Relaxed point defects in Tm2S3 (P21/m)

Each is one defect in a periodic cell, named by the atoms that it adds and removes. Nearby atoms may have rearranged, and its site needn't be the most stable one. Unless it was free, the lattice is the bulk crystal's, which may come from another functional.

Si in place of one S atom (S35SiTm24, charge +3, atomic moments summing to 0.6 μB), relaxed in r2SCAN:
60
Lattice="-10.8625 0 -0.0012 3.5975 0 -10.5125 0 -11.6116 0" pbc="T T T"
Tm -0.306 -10.639 -10.2
S 2.16 -8.922 -10.239
S 2.167 -0.753 -10.247
S 2.294 -4.834 -10.142
S -2.456 -6.766 -9.332
S -2.457 -2.904 -9.333
S -2.67 -10.64 -9.202
Tm -7.392 -6.705 -8.471
Tm -7.395 -2.966 -8.468
Tm -7.442 -10.643 -8.406
S -5.336 -8.68 -8.152
S -5.28 -4.836 -8.192
S -5.337 -0.989 -8.154
S 0.704 -6.839 -7.953
S 0.705 -2.84 -7.953
S 0.638 -10.649 -7.79
Tm -3.715 -6.766 -7.048
Tm -3.716 -2.905 -7.048
Tm -3.865 -10.641 -6.885
S -7.839 -8.726 -6.28
S -7.8 -4.839 -6.344
Tm 0.383 -4.842 -6.253
S -7.838 -0.956 -6.279
Tm 0.322 -8.689 -6.128
Tm 0.323 -0.996 -6.123
S -2.241 -4.834 -5.961
S -2.325 -8.726 -5.857
S -2.325 -0.945 -5.86
S -4.972 -6.695 -4.631
S -4.974 -2.977 -4.631
S -4.982 -10.642 -4.454
Tm -7.657 -10.644 -4.38
Tm -7.614 -6.752 -4.4
Tm -7.614 -2.925 -4.397
S 0.583 -6.737 -4.268
S 0.582 -2.942 -4.264
S 0.477 -10.644 -4.152
Tm -3.641 -8.565 -3.52
Tm -3.405 -4.835 -3.518
Tm -3.639 -1.107 -3.523
S -7.778 -8.681 -2.652
S -7.892 -4.84 -2.64
S -7.779 -0.996 -2.65
S -1.938 -6.841 -2.365
S -1.939 -2.832 -2.366
Tm 0.46 -8.608 -2.154
Tm 0.456 -1.072 -2.143
Tm 0.229 -4.84 -1.998
S -4.765 -4.836 -1.263
S -4.792 -8.727 -1.175
S -4.789 -0.94 -1.175
Si -1.471 -10.638 -1.134
S -9.498 -10.642 -0.413
S -9.534 -6.785 -0.39
S -9.528 -2.893 -0.388
Tm -7.365 -4.837 -0.053
Tm -7.425 -8.677 -0.013
Tm -3.485 -6.742 -0.016
Tm -3.486 -2.928 -0.017
Tm -7.424 -0.993 -0.013

Pd in place of one Tm atom (PdS36Tm23, charge -1), relaxed in r2SCAN:
60
Lattice="-10.8625 0 -0.0012 3.5975 0 -10.5125 0 -11.6116 0" pbc="T T T"
Tm -3.834 -8.647 -10.476
Tm 0.152 -6.746 -10.469
Tm 0.152 -2.933 -10.468
Tm -3.831 -1.035 -10.476
S 2.279 -8.497 -10.197
S 2.275 -1.178 -10.193
S 2.291 -4.839 -10.086
Pd 2.756 -10.643 -9.398
S -2.547 -10.646 -9.334
S -2.432 -6.756 -9.313
S -2.431 -2.927 -9.313
Tm -7.416 -6.814 -8.443
Tm -7.417 -2.865 -8.446
S -5.23 -8.601 -8.123
S -5.254 -4.839 -8.125
S -5.228 -1.079 -8.124
S 0.751 -10.644 -8.041
S 0.638 -6.748 -7.861
S 0.64 -2.929 -7.861
Tm -3.887 -10.647 -7.043
Tm -3.696 -6.783 -7.004
Tm -3.696 -2.898 -7.005
Tm 0.421 -8.704 -6.17
S -7.808 -8.622 -6.184
S -7.787 -4.836 -6.206
S -7.806 -1.055 -6.185
Tm 0.423 -0.974 -6.17
Tm 0.412 -4.838 -6.092
S -2.252 -8.765 -5.933
S -2.23 -4.839 -5.884
S -2.251 -0.914 -5.933
S -4.982 -10.647 -4.567
S -4.952 -6.772 -4.586
S -4.951 -2.907 -4.586
Tm -7.635 -10.645 -4.436
S 0.547 -10.641 -4.28
Tm -7.606 -6.798 -4.306
Tm -7.607 -2.874 -4.305
S 0.572 -6.783 -4.205
S 0.571 -2.888 -4.204
Tm -3.49 -8.708 -3.516
Tm -3.489 -4.841 -3.494
Tm -3.488 -0.972 -3.516
S -7.925 -8.777 -2.564
S -7.895 -4.836 -2.583
S -7.927 -0.898 -2.562
S -1.987 -10.645 -2.361
S -1.958 -6.762 -2.356
S -1.958 -2.922 -2.353
Tm 0.192 -8.668 -2.031
Tm 0.212 -4.841 -1.952
Tm 0.193 -1.01 -2.026
S -4.795 -8.667 -1.221
S -4.772 -4.84 -1.212
S -4.799 -1.018 -1.223
S -9.797 -10.644 -0.366
S -9.502 -6.751 -0.367
S -9.502 -2.926 -0.369
Tm -3.572 -10.65 -0.06
Tm -7.393 -4.842 -0.005

Pd in place of one Tm atom (PdS36Tm23, charge +1), loosely relaxed in r2SCAN:
60
Lattice="-10.8625 0 -0.0012 3.5975 0 -10.5125 0 -11.6116 0" pbc="T T T"
Tm -3.843 -8.743 -10.46
Tm 0.083 -6.773 -10.469
Tm -3.805 -4.868 -10.48
Tm 0.128 -3.02 -10.468
Tm -3.826 -1.085 -10.49
S 2.22 -1.17 -10.201
S 2.266 -4.853 -10.009
Pd 2.915 -10.64 -9.661
S 2.28 -8.474 -9.683
S -2.482 -10.732 -9.325
S -2.464 -6.824 -9.35
S -2.433 -2.987 -9.312
S 0.983 -9.782 -8.573
Tm -7.429 -2.805 -8.408
Tm -7.364 -6.634 -8.169
S -5.226 -8.627 -8.107
S -5.245 -4.869 -8.115
S -5.23 -1.092 -8.133
S 0.555 -6.594 -7.835
S 0.608 -2.799 -7.846
Tm -3.893 -10.667 -7.056
Tm -3.652 -6.83 -7.003
Tm -3.696 -2.923 -7.003
S -7.817 -8.518 -6.15
S -7.794 -4.761 -6.164
S -7.854 -1.003 -6.193
Tm 0.412 -8.493 -6.08
Tm 0.391 -4.743 -6.081
Tm 0.398 -1.059 -5.967
S -2.244 -0.932 -5.954
S -2.221 -8.809 -5.947
S -2.229 -4.86 -5.866
S -4.968 -10.701 -4.579
S -4.941 -6.813 -4.607
S -4.943 -2.98 -4.596
Tm -7.61 -10.601 -4.462
S 0.561 -10.553 -4.38
Tm -7.564 -2.83 -4.257
Tm -7.566 -6.738 -4.24
S 0.577 -6.704 -4.167
S 0.574 -2.86 -4.143
Tm -3.476 -1.049 -3.565
Tm -3.484 -8.753 -3.548
Tm -3.473 -4.913 -3.487
S -7.886 -8.745 -2.571
S -7.95 -0.854 -2.575
S -7.967 -4.809 -2.52
S -1.961 -10.695 -2.381
S -1.95 -6.876 -2.277
S -1.964 -3.003 -2.333
Tm 0.276 -8.735 -2.188
Tm 0.18 -1.089 -1.977
Tm 0.148 -4.897 -1.864
S -4.867 -1.196 -1.317
S -4.777 -8.736 -1.245
S -4.798 -4.909 -1.223
S -9.664 -10.696 -0.507
Tm -3.673 -10.828 -0.254
S -9.723 -6.967 -0.338
S -9.535 -2.952 -0.327

Pd in place of one Tm atom (PdS36Tm23, charge -3), relaxed in r2SCAN:
60
Lattice="-10.8625 0 -0.0012 3.5975 0 -10.5125 0 -11.6116 0" pbc="T T T"
Tm 0.191 -6.816 -10.487
Tm 0.171 -2.915 -10.507
Tm 0.333 -10.662 -10.447
S 2.212 -1.088 -10.261
S 2.217 -8.627 -10.17
S 2.291 -4.853 -10.115
S -2.441 -6.783 -9.353
S -2.441 -2.913 -9.358
S -2.578 -10.652 -9.346
Tm -7.472 -6.9 -8.518
Tm -7.469 -2.794 -8.525
S -5.248 -4.836 -8.157
S -5.235 -8.607 -8.139
S -5.201 -1.077 -8.14
Pd 2.322 -0.016 -8.135
S 0.21 -10.497 -7.851
S 0.623 -6.738 -7.858
S 0.601 -2.941 -7.885
Tm -3.863 -10.649 -7.069
Tm -3.712 -6.778 -7.047
Tm -3.705 -2.9 -7.041
S -7.785 -4.829 -6.266
S -7.828 -8.595 -6.214
S -7.747 -1.063 -6.185
Tm 0.407 -0.919 -6.21
Tm 0.381 -8.663 -6.102
Tm 0.411 -4.817 -6.106
S -2.292 -8.721 -5.9
S -2.228 -4.843 -5.908
S -2.268 -0.942 -5.913
S -4.956 -10.647 -4.569
S -4.944 -6.765 -4.596
S -4.936 -2.909 -4.59
Tm -7.604 -10.622 -4.469
Tm -7.592 -6.753 -4.36
Tm -7.599 -2.895 -4.367
S 0.607 -10.638 -4.247
S 0.584 -6.723 -4.175
S 0.588 -2.873 -4.22
Tm -3.489 -8.704 -3.483
Tm -3.475 -4.843 -3.5
Tm -3.476 -0.974 -3.49
S -7.836 -8.702 -2.644
S -7.876 -4.819 -2.597
S -7.814 -0.946 -2.648
S -1.908 -10.637 -2.395
S -1.957 -6.758 -2.388
S -1.947 -2.93 -2.389
Tm 0.212 -4.832 -1.987
Tm 0.29 -0.922 -2.031
Tm 0.231 -8.736 -1.943
S -4.73 -8.767 -1.178
S -4.753 -4.865 -1.22
S -4.731 -0.939 -1.183
S -9.498 -10.649 -0.482
S -9.517 -6.769 -0.395
S -9.511 -2.9 -0.406
Tm -7.434 -8.727 -0.024
Tm -7.376 -4.844 -0.015
Tm -7.432 -0.965 -0.025

Pd in place of one Tm atom (PdS36Tm23, charge -2, atomic moments summing to 0.9 μB), loosely relaxed in r2SCAN:
60
Lattice="-10.8625 0 -0.0012 3.5975 0 -10.5125 0 -11.6116 0" pbc="T T T"
Tm 0.147 -10.643 -10.504
Tm -3.836 -8.692 -10.502
Tm 0.155 -6.76 -10.487
Tm 0.154 -2.916 -10.488
Tm -3.834 -0.983 -10.503
S 2.218 -8.515 -10.227
S 2.215 -1.165 -10.226
S 2.276 -4.839 -10.099
S -2.524 -10.642 -9.314
Pd 2.821 -10.648 -9.302
S -2.451 -6.763 -9.334
S -2.45 -2.911 -9.334
Tm -7.462 -6.861 -8.496
Tm -7.462 -2.816 -8.496
S -5.235 -8.602 -8.128
S -5.271 -4.837 -8.144
S -5.233 -1.071 -8.129
S 0.672 -10.65 -7.919
S 0.615 -6.762 -7.866
S 0.616 -2.923 -7.867
Tm -3.881 -10.643 -7.051
Tm -3.716 -6.769 -7.025
Tm -3.716 -2.905 -7.026
Tm 0.396 -8.723 -6.162
S -7.82 -8.621 -6.191
S -7.801 -4.843 -6.231
S -7.819 -1.061 -6.19
Tm 0.397 -0.965 -6.162
Tm 0.404 -4.842 -6.104
S -2.275 -8.743 -5.926
S -2.236 -4.837 -5.9
S -2.275 -0.932 -5.927
S -4.978 -10.644 -4.568
S -4.958 -6.775 -4.593
S -4.958 -2.901 -4.594
Tm -7.629 -10.646 -4.446
Tm -7.613 -6.787 -4.332
Tm -7.613 -2.894 -4.333
S 0.561 -10.646 -4.244
S 0.567 -6.776 -4.2
S 0.567 -2.905 -4.199
Tm -3.492 -8.707 -3.5
Tm -3.498 -4.838 -3.503
Tm -3.491 -0.97 -3.5
S -7.89 -8.751 -2.599
S -7.903 -4.841 -2.585
S -7.889 -0.93 -2.6
S -1.961 -10.643 -2.364
S -1.969 -6.748 -2.385
S -1.969 -2.929 -2.386
Tm 0.213 -8.699 -2.007
Tm 0.198 -4.841 -1.972
Tm 0.214 -0.978 -2.005
S -4.779 -8.706 -1.205
S -4.782 -4.838 -1.223
S -4.78 -0.97 -1.205
S -9.639 -10.644 -0.384
S -9.516 -6.765 -0.38
S -9.517 -2.91 -0.382
Tm -7.4 -4.837 -0.007

Pd in place of one Tm atom (PdS36Tm23, atomic moments summing to 0.8 μB), loosely relaxed in r2SCAN:
60
Lattice="-10.8625 0 -0.0012 3.5975 0 -10.5125 0 -11.6116 0" pbc="T T T"
Tm -3.836 -8.653 -10.48
Tm 0.114 -6.74 -10.477
Tm 0.113 -2.947 -10.478
Tm -3.837 -1.035 -10.48
S 2.3 -8.571 -10.236
S 2.292 -1.089 -10.231
S 2.281 -4.837 -10.085
S -2.546 -10.65 -9.328
Pd 2.861 -10.637 -9.325
S -2.448 -6.753 -9.317
S -2.449 -2.935 -9.316
Tm -7.404 -6.797 -8.404
Tm -7.409 -2.883 -8.405
S 0.785 -10.638 -8.06
S -5.245 -8.604 -8.13
S -5.27 -4.84 -8.129
S -5.247 -1.077 -8.132
S 0.648 -6.757 -7.885
S 0.65 -2.909 -7.886
Tm -3.893 -10.648 -7.041
Tm -3.699 -6.789 -7
Tm -3.702 -2.894 -6.999
Tm 0.416 -8.691 -6.171
S -7.81 -8.611 -6.196
S -7.794 -4.832 -6.215
S -7.809 -1.058 -6.193
Tm 0.418 -0.977 -6.169
Tm 0.403 -4.834 -6.117
S -2.253 -8.769 -5.94
S -2.235 -4.84 -5.89
S -2.252 -0.914 -5.942
S -4.981 -10.649 -4.567
S -4.955 -6.769 -4.583
S -4.957 -2.919 -4.583
Tm -7.629 -10.641 -4.447
S 0.547 -10.635 -4.289
Tm -7.608 -6.794 -4.302
Tm -7.611 -2.873 -4.301
S 0.564 -6.775 -4.219
S 0.561 -2.89 -4.22
Tm -3.491 -8.709 -3.524
Tm -3.487 -4.843 -3.5
Tm -3.491 -0.979 -3.528
S -7.92 -8.775 -2.571
S -7.917 -4.833 -2.577
S -7.926 -0.89 -2.57
S -1.987 -10.653 -2.356
S -1.954 -6.778 -2.331
S -1.958 -2.913 -2.328
Tm 0.209 -8.675 -2.085
Tm 0.203 -1.001 -2.081
Tm 0.197 -4.84 -1.956
S -4.802 -8.668 -1.227
S -4.789 -4.845 -1.223
S -4.808 -1.023 -1.231
S -9.754 -10.645 -0.371
S -9.537 -6.774 -0.376
S -9.543 -2.905 -0.376
Tm -3.611 -10.654 -0.067
Tm -7.417 -4.844 0
